Relaxed surfaces of PdAu3S8 (P2/m)

Miller indices refer to the conventional cell with roughly a = 4.6 Å, b = 3.6 Å, c = 14.0 Å, beta = 90.3°. A slab's termination, or an adsorbate's site, needn't be the most stable one. Unless it was free, the lattice is the bulk crystal's, which may come from another functional.

A (001) slab (3 Au, 1 Pd and 8 S atoms), relaxed in r2SCAN+rVV10 with the first 6 atoms held:
12
Lattice="3.7447 0 0 0 4.7422 0 0 0 25.2806" pbc="T T F"
S 1.872 1.518 10.371
Pd 0 0 10.901
S 1.872 3.224 11.431
S 0 0.684 13.41
Au 1.872 2.286 14.037
S 0 3.835 14.662
S 0 0.952 7.094
Au 1.872 2.453 7.803
S 0 4.085 8.339
S 1.872 1.512 16.984
Au 0 4.687 17.499
S 1.872 3.184 18.147

A (001) slab (3 Au, 1 Pd and 8 S atoms), relaxed in r2SCAN+rVV10 with the first 6 atoms held:
12
Lattice="3.7447 0 0 0 4.7422 0 0 0 25.5971" pbc="T T F"
S 0 0.684 10.178
Au 1.872 2.286 10.806
S 0 3.835 11.431
S 1.872 1.488 13.726
Au 0 4.685 14.318
S 1.872 3.14 14.909
S 1.872 1.349 6.913
Pd 0 4.65 7.559
S 1.872 3.165 7.941
S 0 0.747 17.326
Au 1.872 2.302 17.828
S 0 3.804 18.474
